Relaxed surfaces of Sr6Ga3O (Cmc21)

Miller indices refer to the conventional cell with roughly a = 11.4 Å, b = 16.8 Å, c = 7.5 Å. A slab's termination, or an adsorbate's site, needn't be the most stable one. Unless it was free, the lattice is the bulk crystal's, which may come from another functional.

A (130) slab (12 Ga, 4 O and 24 Sr atoms), relaxed in RPBE with the first 16 atoms held:
40
Lattice="7.5711 0 0 0 19.3137 0 0 0 24.6614" pbc="T T F"
Ga 3.752 18.239 10.72
Sr 1.742 1.702 11.032
O 3.901 10.6 11.248
Sr 5.235 12.58 11.207
Sr 5.527 1.976 11.59
Sr 0.008 17.265 11.709
Ga 3.301 4.452 11.835
Sr 1.614 10.887 11.827
Ga 3.753 15.89 11.874
Sr 5.235 9.354 12.788
Sr 1.449 7.056 13.063
Ga 7.539 0.52 13.977
Sr 5.4 5.523 14.023
Ga 7.086 11.958 14.015
Sr 3.794 18.458 14.142
Sr 1.741 14.433 14.261
Sr 4.43 1.231 7.947
Sr 0.922 18.333 8.197
Ga 7.326 2.406 8.671
Sr 5.264 16.161 8.77
Sr 1.705 5.201 9.109
Sr 3.989 9.517 9.184
Ga 7.362 10.63 9.192
O 7.567 16.423 9.286
Sr 1.372 14.494 9.543
Sr 5.605 5.367 9.712
Ga 7.474 8.22 10.001
Sr 1.457 3.611 14.499
Ga 4.234 12.061 14.455
O 0.169 5.654 14.558
Sr 5.611 14.851 14.731
Ga 0.086 17.468 14.956
Sr 1.86 10.549 15.903
Ga 3.555 7.634 15.953
O 3.555 0.469 16.09
Sr 5.173 2.034 16.285
Sr 5.604 10.198 16.631
Ga 3.626 5.183 16.707
Sr 0.39 6.441 16.743
Sr 1.543 0.262 17

A (130) slab (12 Ga, 4 O and 24 Sr atoms), relaxed in RPBE with the first 22 atoms held:
40
Lattice="7.5711 0 0 0 19.3137 0 0 0 24.6614" pbc="T T F"
Sr 4.43 1.231 6.697
Sr 0.922 18.333 6.947
Ga 7.326 2.406 7.421
Sr 5.264 16.161 7.52
Sr 1.705 5.201 7.859
Sr 3.989 9.517 7.934
Ga 7.362 10.63 7.942
O 7.567 16.423 8.036
Sr 1.372 14.494 8.293
Sr 5.605 5.367 8.462
Ga 7.474 8.22 8.751
Ga 3.752 18.239 9.47
Sr 1.742 1.702 9.782
O 3.901 10.6 9.998
Sr 5.235 12.58 9.957
Sr 5.527 1.976 10.34
Sr 0.008 17.265 10.459
Ga 3.301 4.452 10.585
Sr 1.614 10.887 10.577
Ga 3.753 15.89 10.624
Sr 5.235 9.354 11.538
Sr 1.449 7.056 11.813
Sr 5.531 5.482 12.771
Ga 7.393 0.497 12.904
Sr 1.819 14.335 12.877
Sr 3.585 18.578 12.906
Ga 6.901 11.915 13.035
Sr 1.549 3.559 13.305
O 0.265 5.599 13.342
Ga 4.271 12.063 13.322
Sr 5.633 14.948 13.453
Ga 0.241 17.411 13.723
Ga 3.549 7.608 14.593
Sr 1.82 10.503 14.663
O 3.417 0.618 14.845
Sr 5.137 2.068 15.107
Ga 3.736 5.223 15.462
Sr 0.481 6.38 15.529
Sr 5.562 10.016 15.49
Sr 1.467 0.291 15.856

A (130) slab with N added as an adsorbate (12 Ga, 1 N, 4 O and 24 Sr atoms), relaxed in RPBE with the first 27 atoms held:
41
Lattice="7.5711 0 0 0 19.3137 0 0 0 24.6614" pbc="T T F"
Sr 1.543 0.262 6.412
Ga 3.626 5.183 6.705
Sr 0.39 6.441 6.668
Sr 5.604 10.198 6.78
Sr 5.173 2.034 7.127
O 3.555 0.469 7.322
Ga 3.555 7.634 7.458
Sr 1.86 10.549 7.509
Ga 0.086 17.468 8.455
Sr 5.611 14.851 8.68
Sr 1.457 3.611 8.913
O 0.169 5.654 8.853
Ga 4.234 12.061 8.957
Sr 1.741 14.433 9.151
Sr 3.794 18.458 9.27
Ga 7.539 0.52 9.435
Sr 5.4 5.523 9.388
Ga 7.086 11.958 9.396
Sr 1.449 7.056 10.349
Sr 5.235 9.354 10.624
Ga 3.753 15.89 11.538
Ga 3.301 4.452 11.576
Sr 1.614 10.887 11.584
Sr 0.008 17.265 11.703
Sr 5.527 1.976 11.821
O 3.901 10.6 12.164
Sr 5.235 12.58 12.204
Sr 1.578 1.819 12.333
Ga 3.496 18.385 12.831
Ga 7.388 8.187 13.361
N 7.277 3.377 13.469
Sr 5.559 5.194 13.696
Sr 1.307 14.423 13.831
Sr 1.458 5.056 14.094
O 7.491 16.333 14.102
Sr 4.009 9.49 14.205
Ga 7.348 10.585 14.205
Sr 5.16 16.152 14.549
Ga 7.233 2.138 14.952
Sr 0.848 18.184 15.223
Sr 4.132 1.148 15.491

A (130) slab with N added as an adsorbate (12 Ga, 1 N, 4 O and 24 Sr atoms), relaxed in RPBE with the first 27 atoms held:
41
Lattice="7.5711 0 0 0 19.3137 0 0 0 24.6614" pbc="T T F"
Sr 1.543 0.262 6.412
Ga 3.626 5.183 6.705
Sr 0.39 6.441 6.668
Sr 5.604 10.198 6.78
Sr 5.173 2.034 7.127
O 3.555 0.469 7.322
Ga 3.555 7.634 7.458
Sr 1.86 10.549 7.509
Ga 0.086 17.468 8.455
Sr 5.611 14.851 8.68
Sr 1.457 3.611 8.913
O 0.169 5.654 8.853
Ga 4.234 12.061 8.957
Sr 1.741 14.433 9.151
Sr 3.794 18.458 9.27
Ga 7.539 0.52 9.435
Sr 5.4 5.523 9.388
Ga 7.086 11.958 9.396
Sr 1.449 7.056 10.349
Sr 5.235 9.354 10.624
Ga 3.753 15.89 11.538
Ga 3.301 4.452 11.576
Sr 1.614 10.887 11.584
Sr 0.008 17.265 11.703
Sr 5.527 1.976 11.821
O 3.901 10.6 12.164
Sr 5.235 12.58 12.204
Sr 1.726 1.759 12.225
Ga 3.549 18.317 12.743
Ga 7.509 8.18 13.435
Sr 5.62 5.348 13.688
Sr 1.288 14.508 13.832
O 0.003 16.464 14.091
Sr 3.974 9.457 14.202
Ga 7.34 10.591 14.203
Sr 1.71 5.129 14.306
Sr 5.156 16.394 14.642
Ga 7.352 2.304 14.674
N 3.587 18.313 14.727
Sr 1.158 18.309 15.187
Sr 4.341 1.134 15.499

A (130) slab with N added as an adsorbate (12 Ga, 1 N, 4 O and 24 Sr atoms), relaxed in RPBE with the first 27 atoms held:
41
Lattice="7.5711 0 0 0 19.3137 0 0 0 24.6614" pbc="T T F"
Sr 1.543 0.262 6.412
Ga 3.626 5.183 6.705
Sr 0.39 6.441 6.668
Sr 5.604 10.198 6.78
Sr 5.173 2.034 7.127
O 3.555 0.469 7.322
Ga 3.555 7.634 7.458
Sr 1.86 10.549 7.509
Ga 0.086 17.468 8.455
Sr 5.611 14.851 8.68
Sr 1.457 3.611 8.913
O 0.169 5.654 8.853
Ga 4.234 12.061 8.957
Sr 1.741 14.433 9.151
Sr 3.794 18.458 9.27
Ga 7.539 0.52 9.435
Sr 5.4 5.523 9.388
Ga 7.086 11.958 9.396
Sr 1.449 7.056 10.349
Sr 5.235 9.354 10.624
Ga 3.753 15.89 11.538
Ga 3.301 4.452 11.576
Sr 1.614 10.887 11.584
Sr 0.008 17.265 11.703
Sr 5.527 1.976 11.821
O 3.901 10.6 12.164
Sr 5.235 12.58 12.204
Sr 1.744 1.647 12.245
Ga 3.572 18.311 12.718
Ga 7.318 8.564 13.362
Sr 5.707 5.561 13.565
Sr 1.356 14.581 13.923
O -0.001 16.528 14.135
Sr 4.04 9.595 14.255
Ga 7.42 10.93 14.308
Sr 1.859 4.503 14.57
Sr 5.269 16.353 14.626
Ga 7.265 2.189 14.729
N 1.642 1.969 14.856
Sr 1.035 18.554 15.075
Sr 4.003 1.445 15.349

A (130) slab with N added as an adsorbate (12 Ga, 1 N, 4 O and 24 Sr atoms), relaxed in RPBE with the first 27 atoms held:
41
Lattice="7.5711 0 0 0 19.3137 0 0 0 24.6614" pbc="T T F"
Sr 1.543 0.262 6.412
Ga 3.626 5.183 6.705
Sr 0.39 6.441 6.668
Sr 5.604 10.198 6.78
Sr 5.173 2.034 7.127
O 3.555 0.469 7.322
Ga 3.555 7.634 7.458
Sr 1.86 10.549 7.509
Ga 0.086 17.468 8.455
Sr 5.611 14.851 8.68
Sr 1.457 3.611 8.913
O 0.169 5.654 8.853
Ga 4.234 12.061 8.957
Sr 1.741 14.433 9.151
Sr 3.794 18.458 9.27
Ga 7.539 0.52 9.435
Sr 5.4 5.523 9.388
Ga 7.086 11.958 9.396
Sr 1.449 7.056 10.349
Sr 5.235 9.354 10.624
Ga 3.753 15.89 11.538
Ga 3.301 4.452 11.576
Sr 1.614 10.887 11.584
Sr 0.008 17.265 11.703
Sr 5.527 1.976 11.821
O 3.901 10.6 12.164
Sr 5.235 12.58 12.204
Sr 1.789 1.77 12.295
Ga 3.535 18.351 12.735
N 3.699 3.473 13.319
Ga 7.471 8.225 13.396
Sr 5.607 5.195 13.692
Sr 1.322 14.541 13.898
O 7.521 16.486 14.126
Sr 4.008 9.439 14.187
Ga 7.354 10.615 14.232
Sr 1.83 4.994 14.301
Sr 5.198 16.307 14.577
Ga 7.379 2.306 14.776
Sr 4.11 1.859 15.174
Sr 0.975 18.385 15.167

A (130) slab (12 Ga, 4 O and 24 Sr atoms), relaxed in RPBE with the first 27 atoms held:
40
Lattice="7.5711 0 0 0 19.3137 0 0 0 24.6614" pbc="T T F"
Sr 1.543 0.262 6.412
Ga 3.626 5.183 6.705
Sr 0.39 6.441 6.668
Sr 5.604 10.198 6.78
Sr 5.173 2.034 7.127
O 3.555 0.469 7.322
Ga 3.555 7.634 7.458
Sr 1.86 10.549 7.509
Ga 0.086 17.468 8.455
Sr 5.611 14.851 8.68
Sr 1.457 3.611 8.913
O 0.169 5.654 8.853
Ga 4.234 12.061 8.957
Sr 1.741 14.433 9.151
Sr 3.794 18.458 9.27
Ga 7.539 0.52 9.435
Sr 5.4 5.523 9.388
Ga 7.086 11.958 9.396
Sr 1.449 7.056 10.349
Sr 5.235 9.354 10.624
Ga 3.753 15.89 11.538
Ga 3.301 4.452 11.576
Sr 1.614 10.887 11.584
Sr 0.008 17.265 11.703
Sr 5.527 1.976 11.821
O 3.901 10.6 12.164
Sr 5.235 12.58 12.204
Sr 1.739 1.733 12.289
Ga 3.546 18.36 12.812
Ga 7.479 8.245 13.424
Sr 5.594 5.397 13.695
Sr 1.332 14.537 13.878
O 7.518 16.465 14.12
Sr 3.981 9.518 14.23
Ga 7.368 10.652 14.233
Sr 1.693 5.221 14.289
Sr 5.204 16.232 14.599
Ga 7.313 2.44 14.692
Sr 0.873 18.409 15.171
Sr 4.358 1.349 15.437

A (110) slab (12 Ga, 4 O and 24 Sr atoms, net moment 2 μB), relaxed in r2SCAN with the first 18 atoms held:
40
Lattice="7.4141 0 0 0 10.0462 0 0 0 32.8369" pbc="T T F"
Sr 0.003 1.653 12.479
Sr 1.443 8.054 12.838
Ga 3.668 1.977 13.796
O 0.121 9.717 13.852
Sr 5.284 9.18 14.19
Sr 5.39 4.982 14.505
Sr 1.678 4.51 14.822
Ga 3.229 7.208 15.553
Sr 1.452 0.022 15.757
Sr 5.159 1.835 17.08
Ga 6.936 4.695 17.284
Sr 5.385 7.393 18.015
Sr 1.683 6.921 18.332
Sr 1.577 2.723 18.647
O 3.828 2.186 18.985
Ga 7.375 9.926 19.041
Sr 5.15 3.849 19.999
Sr 3.71 0.204 20.358
Sr 5.801 5.064 8.157
Sr 1.982 5.758 8.296
Sr 1.928 0.195 9.068
Sr 5.752 0.45 9.13
O 3.934 5.395 9.415
Ga 0.347 3.071 9.599
Ga 0.083 7.672 9.886
Sr 4.525 7.199 10.833
Sr 3.457 3.594 10.942
Ga 0.106 5.156 11.249
Ga 3.702 0.472 11.753
Ga 7.409 1.385 21.084
Ga 3.813 6.747 21.588
Sr 7.164 8.309 21.895
Sr 0.818 4.704 22.004
Ga 3.79 4.231 22.951
Ga 4.054 8.832 23.238
O 0.227 6.508 23.422
Sr 2.045 1.408 23.707
Sr 5.635 1.662 23.769
Sr 5.689 6.146 24.54
Sr 2.094 6.839 24.68

A (110) slab (24 Ga, 8 O and 48 Sr atoms, net moment 1.8 μB), relaxed in r2SCAN with the first 18 atoms held:
80
Lattice="7.4141 0 0 0 10.0462 0 0 0 51.5967" pbc="T T F"
Sr 0.003 8.052 21.859
Sr 1.443 4.407 22.218
O 0.121 6.07 23.232
Ga 3.668 8.376 23.176
Sr 5.284 5.533 23.57
Sr 5.39 1.335 23.885
Sr 1.678 0.863 24.201
Ga 3.229 3.561 24.933
Sr 1.452 6.422 25.137
Sr 5.159 8.234 26.46
Ga 6.936 1.048 26.663
Sr 5.385 3.746 27.395
Sr 1.683 3.274 27.712
Sr 1.577 9.122 28.027
Ga 7.375 6.279 28.421
O 3.828 8.585 28.365
Sr 5.15 0.202 29.379
Sr 3.71 6.603 29.738
Sr 5.527 5.082 8.33
Sr 1.698 5.73 8.47
Sr 1.628 0.176 9.202
Sr 5.463 0.435 9.435
O 3.651 5.384 9.585
Ga 0.064 3.044 9.77
Ga 7.128 7.646 9.949
Sr 3.246 3.54 11.064
Sr 4.188 7.156 11.069
Ga 7.258 5.11 11.377
Ga 3.332 0.454 11.98
Sr 7.321 1.736 12.723
Sr 0.982 8.017 12.847
Ga 3.608 2.025 13.974
O 7.389 9.791 14.022
Sr 5.154 9.244 14.283
Sr 5.316 4.946 14.515
Sr 1.648 4.55 14.875
Ga 3.159 7.19 15.461
Sr 1.453 10.042 15.799
Sr 5.173 1.851 17.122
Ga 6.905 4.701 17.282
Sr 5.361 7.389 17.99
Sr 1.677 6.923 18.322
Sr 1.583 2.733 18.63
O 3.824 2.205 19.018
Ga 7.38 9.92 19.042
Sr 5.146 3.865 20.022
Sr 3.697 0.209 20.363
Ga 7.387 1.312 21.142
Ga 3.669 6.948 21.057
Ga 3.68 3.297 30.455
Ga 7.376 7.707 30.54
Sr 7.404 4.4 31.234
Sr 1.439 0.744 31.575
O 0.117 2.404 32.579
Ga 3.673 4.736 32.555
Sr 5.29 1.877 32.967
Sr 5.384 7.732 33.275
Sr 1.654 7.266 33.607
Ga 3.198 9.954 34.315
Sr 1.466 2.758 34.474
Sr 5.16 4.614 35.798
Ga 6.866 7.465 36.136
Sr 5.355 0.059 36.722
Sr 1.609 9.709 37.082
Sr 1.447 5.412 37.314
Ga 7.315 2.584 37.622
O 3.682 4.864 37.575
Sr 4.689 6.638 38.749
Sr 3.614 2.873 38.874
Ga 7.039 4.156 39.617
Ga 3.551 9.546 40.22
Sr 6.953 1.07 40.533
Sr 0.481 7.499 40.528
Ga 3.421 7.009 41.648
Ga 3.771 1.565 41.827
O 7.358 9.271 42.012
Sr 1.756 4.174 42.161
Sr 5.335 4.433 42.395
Sr 5.405 8.925 43.127
Sr 1.82 9.573 43.267

A (130) slab (24 Ga, 8 O and 48 Sr atoms), relaxed in r2SCAN with the first 42 atoms held:
80
Lattice="7.4141 0 0 0 18.9606 0 0 0 35.0502" pbc="T T F"
Sr 5.15 17.912 12.441
Sr 1.443 15.635 12.67
Ga 7.375 9.226 13.622
Sr 5.284 14.134 13.588
Ga 6.936 1.515 13.671
Sr 1.678 3.978 13.846
Sr 3.71 7.876 13.752
Sr 1.452 12.455 14.24
O 0.121 14.391 14.169
Sr 5.39 4.222 14.359
Ga 7.387 6.924 14.731
Ga 3.68 16.413 15.349
Sr 1.683 0.155 15.722
Sr 5.159 10.883 15.841
O 3.828 8.947 15.912
Sr 5.385 0.399 16.234
Sr 0.003 15.461 16.329
Ga 3.229 2.862 16.409
Sr 1.577 9.203 16.492
Ga 3.668 14.111 16.458
Sr 5.15 7.702 17.41
Sr 1.443 5.426 17.64
Sr 5.284 3.925 18.558
Ga 6.936 10.266 18.641
Ga 7.375 17.977 18.592
Sr 3.71 16.627 18.721
Sr 1.678 12.729 18.816
O 0.121 4.181 19.138
Sr 1.452 2.245 19.21
Sr 5.39 12.973 19.329
Ga 7.387 15.676 19.701
Ga 3.68 6.203 20.319
Sr 1.683 8.906 20.691
Sr 5.159 0.673 20.811
O 3.828 17.698 20.882
Sr 5.385 9.15 21.204
Sr 0.003 5.252 21.299
Ga 3.668 3.902 21.428
Ga 3.229 11.613 21.379
Sr 1.577 17.954 21.462
Sr 5.15 16.453 22.38
Sr 1.443 14.177 22.61
Sr 1.34 7.481 8.091
Sr 5.203 5.527 8.375
Sr 4.18 18.595 8.745
Sr 1.775 15.117 8.781
Ga 7.34 0.879 8.932
O 0.01 5.841 9.036
Sr 1.429 3.939 9.228
Sr 5.513 14.591 9.555
Ga 7.222 17.484 9.725
Ga 3.645 7.578 10.422
Ga 0.549 13.01 10.84
O 3.946 0.332 10.937
Sr 5.22 2.325 11.031
Sr 1.844 10.183 11.066
Sr 5.54 10.693 11.074
Ga 3.082 13.169 11.128
Sr 7.094 6.693 11.39
Sr 1.695 0.521 11.531
Ga 3.75 5.276 11.454
Sr 5.403 12.607 23.52
Ga 0.043 7.852 23.596
Sr 3.387 6.435 23.66
Ga 6.789 18.919 23.922
Sr 1.833 2.435 23.976
Sr 5.551 2.945 23.984
Sr 1.514 10.803 24.02
O 0.24 12.796 24.114
Ga 4.255 0.118 24.21
Ga 7.35 5.55 24.628
Ga 3.515 14.605 25.325
Sr 1.806 17.498 25.496
Sr 5.136 9.188 25.823
O 3.717 7.286 26.014
Ga 3.633 12.25 26.119
Sr 0.472 13.494 26.305
Sr 5.482 16.972 26.269
Sr 1.495 7.6 26.675
Sr 5.046 5.646 26.959

A (111) slab (24 Ga, 8 O and 48 Sr atoms), relaxed in r2SCAN with the first 30 atoms held:
80
Lattice="12.4858 0 0 -5.8689 19.2533 0 0 0 26.6784" pbc="T T F"
Ga 2.538 6.7 11.403
Ga -0.397 16.327 11.403
Ga 9.271 6.524 11.734
Ga 6.337 16.15 11.734
Ga 5.528 2.556 12.136
Ga 2.593 12.182 12.136
Sr 8.619 3.189 12.646
Sr 5.685 12.816 12.646
Sr 7.184 8.868 12.74
Sr 4.249 18.494 12.74
Sr 2.721 3.776 12.912
Sr -0.213 13.402 12.912
Ga -2.055 8.396 13.03
Ga -4.99 18.023 13.03
Sr 1.164 9.418 13.166
Sr -1.77 19.044 13.166
Sr -0.573 5.393 13.513
Sr -3.507 15.019 13.513
O 0.952 3.769 14.443
O -1.982 13.396 14.443
Sr 4.155 7.054 14.585
Sr 1.221 16.681 14.585
O 6.279 8.059 14.739
O 3.344 17.686 14.739
Sr -0.121 1.719 14.854
Sr -3.055 11.346 14.854
Sr 6.035 2.888 15.354
Sr 3.101 12.515 15.354
Sr 7.943 6.478 15.485
Sr 5.009 16.105 15.485
Sr 2.66 5.933 8.147
Sr -0.274 15.559 8.147
O 4.145 4.328 8.548
O 1.21 13.954 8.548
Sr 8.867 9.035 8.599
Sr 5.933 18.661 8.599
Sr 3.233 2.238 9.019
Sr 0.299 11.864 9.019
O 1.348 0.387 9.286
Sr 10.416 4.381 9.335
O -1.586 10.014 9.286
Sr 7.482 14.008 9.335
Sr 5.63 5.077 10.148
Sr -0.453 8.042 10.064
Sr 2.696 14.703 10.148
Sr -3.387 17.668 10.064
Ga 9.761 1.352 10.245
Ga 6.827 10.979 10.245
Sr 6.822 0.134 10.331
Sr 3.887 9.761 10.331
Ga 0.903 4.91 10.511
Ga -2.031 14.537 10.511
Sr 0.32 1.617 11.014
Sr -2.615 11.244 11.014
Ga 9.508 3.435 15.836
Ga 6.573 13.062 15.836
Sr -0.737 8.346 16.326
Ga 2.383 9.432 16.283
Sr -3.671 17.972 16.326
Ga -0.552 19.059 16.283
Sr 5.944 9.606 16.48
Sr 3.009 19.233 16.48
Sr 1.199 4.379 16.689
Sr -1.736 14.006 16.689
Ga 10.536 5.39 16.985
Ga 7.601 15.017 16.985
Ga 4.353 4.913 17.267
Ga 1.419 14.54 17.267
Ga 0.424 0.909 17.909
Ga -2.511 10.536 17.909
Ga 6.048 6.352 18.091
Ga 3.113 15.979 18.091
Sr 3.559 1.723 18.299
Sr 0.625 11.35 18.299
Sr 3.045 7.521 18.662
Sr 0.111 17.147 18.662
Sr 10.659 2.851 18.867
Sr 7.725 12.478 18.867
Sr 9.047 7.68 19.032
Sr 6.113 17.306 19.032

A (132) slab (24 Ga, 8 O and 48 Sr atoms, net moment 0.2 μB), relaxed in r2SCAN with the first 32 atoms held:
80
Lattice="12.4858 0 0 2.2143 18.8308 0 0 0 27.1714" pbc="T T F"
O 1.13 3 11.462
Sr 5.908 9.173 11.488
Sr 11.492 1.997 11.625
Ga 2.538 10.352 11.68
Ga 9.271 10.287 12.049
Ga 9.751 4.783 12.321
Sr 7.184 12.826 12.282
Sr 13.65 13.481 12.518
O 10.504 17.659 12.504
Sr 0.622 5.009 12.571
Sr 2.795 1.727 12.659
Ga 10.43 12.468 12.703
Sr 6.677 3.775 12.828
Sr 9.431 15.836 13.528
Sr 3.101 17.103 13.643
Ga 5.528 6.636 13.656
Sr 8.619 7.396 13.946
Sr 2.721 8.037 14.018
Ga 6.541 17.844 13.979
Sr 11.913 9.76 14.09
O 6.279 12.675 14.433
Sr 8.843 0.016 14.46
Sr 4.155 11.671 14.597
Ga 5.472 1.196 14.651
Ga 12.206 1.13 15.021
Sr 10.118 3.67 15.253
Ga 2.414 14.458 15.293
Sr 4.099 4.325 15.489
O 13.438 8.503 15.475
Sr 5.771 14.684 15.543
Sr 7.943 11.401 15.631
Ga 0.879 3.311 15.675
Sr 8.879 17.43 7.973
Sr 12.559 6.455 8.151
Ga 9.707 0.119 8.317
Sr 12.187 14.388 8.364
Ga 11.105 2.165 8.488
Sr 2.697 18.147 8.491
Sr 3.73 8.741 8.569
O 11.306 12.356 8.559
Sr 7.887 2.632 8.674
Sr 9.119 12.263 9.122
Sr 1.797 3.003 9.241
Ga 4.098 0.597 9.266
Sr 7.455 6.469 9.538
Ga 10.365 4.571 9.746
O 5.408 7.611 9.728
Sr 3.826 12.835 9.668
Sr 12.414 10.77 9.781
Ga 5.031 2.754 10.097
Ga 8.838 15.266 10.308
Ga 2.471 15.637 10.479
Sr 5.747 16.47 10.71
Sr 4.08 5.903 10.791
Ga 1.417 7.994 10.921
Sr 11.942 17.023 10.869
Sr 10.723 7.569 11.036
Sr 8.663 18.81 11.548
Sr 11.851 13.298 15.774
Sr 12.323 6.64 16.302
Ga 10.533 15.893 16.749
Sr 2.607 0.484 16.75
Sr 5.903 7.896 16.901
Ga 9.573 8.512 16.864
Sr 13.505 16.929 17.032
Sr 8.019 17.649 17.025
Ga 10.698 10.621 17.332
Sr 7.156 2.603 17.409
Sr 1.502 9.573 17.462
O 9.354 3.538 17.556
Ga 4.768 10.953 17.715
O 5.939 17.655 17.956
Sr 11.239 2.296 18.247
Sr 2.669 13.328 18.237
Ga 5.521 5.093 18.358
Ga 5.957 12.961 18.362
Sr 8.909 5.666 18.493
Sr 9.263 13.555 18.651
Sr 2.374 4.573 18.847
Sr 5.204 16.176 19.384

A (131) slab (36 Ga, 12 O and 72 Sr atoms), relaxed in r2SCAN with the first 44 atoms held:
120
Lattice="17.911 0 0 1.5436 18.8976 0 0 0 27.4971" pbc="T T F"
Sr 8.125 9.169 11.541
Sr 17.852 18.618 11.541
Sr 9.318 0.117 11.828
Sr 1.134 9.566 11.828
Sr 5.016 1.638 11.905
Sr 14.743 11.087 11.905
Sr 12.718 7.586 12.336
Sr 4.534 17.035 12.336
Sr 17.142 3.442 12.569
Sr 8.959 12.891 12.569
Sr 4.313 7.975 12.917
Sr 14.041 17.423 12.917
Ga 1.351 0.983 13.138
Ga 11.078 10.432 13.138
Sr 8.561 3.845 13.268
Sr 18.288 13.294 13.268
Ga 7.12 6.679 13.558
Ga 16.848 16.128 13.558
O 2.149 8.409 13.688
O 11.876 17.858 13.688
Sr 13.552 2.23 13.795
Ga 11.599 4.962 13.768
Ga 15.829 8.474 13.761
Sr 5.369 11.678 13.795
Ga 3.415 14.41 13.768
Ga 7.645 17.923 13.761
Ga 2.163 3.226 14.053
Ga 11.891 12.674 14.053
O 15.58 3.313 14.304
O 7.396 12.761 14.304
Sr 0.849 6.572 14.37
Sr 10.577 16.021 14.37
Ga 6.895 1.27 14.689
Ga 16.622 10.718 14.689
Sr 9.917 7.57 14.823
Sr 1.734 17.019 14.823
Sr 5.232 4.362 14.904
Sr 14.959 13.811 14.904
Sr 14.675 5.329 15.104
Sr 6.491 14.778 15.104
Sr 10.171 0.222 15.669
Sr 1.987 9.671 15.669
Sr 3.18 0.618 15.956
Sr 12.907 10.067 15.956
Sr 1.179 7.037 8.085
Sr 10.906 16.486 8.085
Sr 6.393 8.809 8.162
Sr 16.121 18.258 8.162
Sr 10.674 1.37 8.255
Sr 5.369 2.575 8.323
Sr 2.49 10.819 8.255
Sr 15.096 12.023 8.323
Sr 9.969 7.135 8.483
Sr 1.785 16.584 8.483
Sr 14.863 3.614 8.929
Sr 6.679 13.063 8.929
Ga 7.679 0.465 9.079
Ga 17.406 9.914 9.079
Ga 13.016 6.448 9.339
Ga 4.833 15.897 9.339
O 7.983 7.758 9.515
O 17.71 17.207 9.515
Ga 17.843 4.556 9.64
Ga 9.66 14.005 9.64
Sr 1.694 1.655 9.77
Ga 3.714 8.104 9.77
Sr 11.421 11.104 9.77
Ga 13.441 17.553 9.77
O 3.824 2.663 10.019
Ga 8.156 2.752 10.03
O 13.551 12.112 10.019
Ga 17.883 12.201 10.03
Sr 6.875 5.862 10.43
Sr 16.016 7.18 10.428
Sr 16.602 15.311 10.43
Sr 7.832 16.629 10.428
Ga 13.011 0.991 10.559
Ga 4.827 10.44 10.559
Sr 11.448 4.038 10.809
Sr 3.265 13.487 10.809
Sr 2.936 4.767 10.886
Sr 12.663 14.216 10.886
Sr 16.962 2.036 15.822
Sr 8.778 11.485 15.822
Sr 6.49 7.959 16.533
Sr 16.217 17.407 16.533
Ga 12.828 1.057 17.101
Ga 4.644 10.506 17.101
Sr 2.3 4.399 17.178
Sr 16.067 8.699 17.246
Sr 12.028 13.848 17.178
Sr 7.883 18.148 17.246
Sr 11.473 4.263 17.258
Sr 3.289 13.712 17.258
Sr 7.819 3.194 17.416
Sr 17.546 12.643 17.416
Ga 14.406 2.704 17.662
Ga 0.624 6.88 17.678
Ga 6.222 12.152 17.662
Ga 10.351 16.329 17.678
Ga 9.688 8.963 17.848
Ga 1.504 18.412 17.848
O 4.348 0.199 18.131
Ga 5.365 5.209 18.138
O 14.075 9.647 18.131
Ga 15.092 14.658 18.138
O 9.468 4.462 18.295
O 1.284 13.91 18.295
Ga 1 1.62 18.544
Ga 10.727 11.069 18.544
Sr 3.409 7.758 18.914
Sr 13.137 17.207 18.914
Sr 16.817 4.462 19.039
Sr 8.634 13.911 19.039
Sr 12.558 8.202 19.1
Sr 4.374 17.651 19.1
Sr 4.283 2.211 19.347
Sr 8.508 6.193 19.315
Sr 14.01 11.66 19.347
Sr 18.235 15.642 19.315
